Relaxed crystal structures

SrAl2Si2 (I4/mmm), relaxed in r2SCAN:
{"group": "I4/mmm", "cell": {"a": 4.106, "c": 12.662}, "sites": [["Sr", "2a", 0, 0, 0], ["Al", "4d", 0, 0.5, 0.25], ["Si", "4e", 0, 0, 0.367]]}

RaAl2Ge2 (I4/mmm), relaxed in r2SCAN:
{"group": "I4/mmm", "cell": {"a": 4.178, "c": 14.188}, "sites": [["Ra", "2a", 0, 0, 0], ["Al", "4d", 0, 0.5, 0.25], ["Ge", "4e", 0, 0, 0.358]]}

BaGa2Si2 (I4/mmm), relaxed in r2SCAN:
{"group": "I4/mmm", "cell": {"a": 4.359, "c": 11.842}, "sites": [["Ba", "2a", 0, 0, 0], ["Ga", "4d", 0, 0.5, 0.25], ["Si", "4e", 0, 0, 0.3641]]}

BaAl2Sn2 (I4/mmm), relaxed in r2SCAN:
{"group": "I4/mmm", "cell": {"a": 4.407, "c": 14.722}, "sites": [["Ba", "2a", 0, 0, 0], ["Al", "4d", 0, 0.5, 0.25], ["Sn", "4e", 0, 0, 0.3665]]}

RaAl2Ge2 (P-3m1), relaxed in r2SCAN:
{"group": "P-3m1", "cell": {"a": 4.31, "c": 8.041}, "sites": [["Ra", "1a", 0, 0, 0], ["Al", "2d", "1/3", "2/3", 0.3829], ["Ge", "2d", "1/3", "2/3", 0.7091]]}

RaAl2Ge2 (P4/nmm), relaxed in r2SCAN:
{"group": "P4/nmm", "origin": 2, "cell": {"a": 4.845, "c": 10.22}, "sites": [["Ra", "2c", 0.25, 0.25, 0.2575], ["Al", "2a", 0.75, 0.25, 0], ["Ge", "2c", 0.25, 0.25, 0.8777], ["Ge", "2b", 0.75, 0.25, 0.5], ["Al", "2c", 0.25, 0.25, 0.612]]}
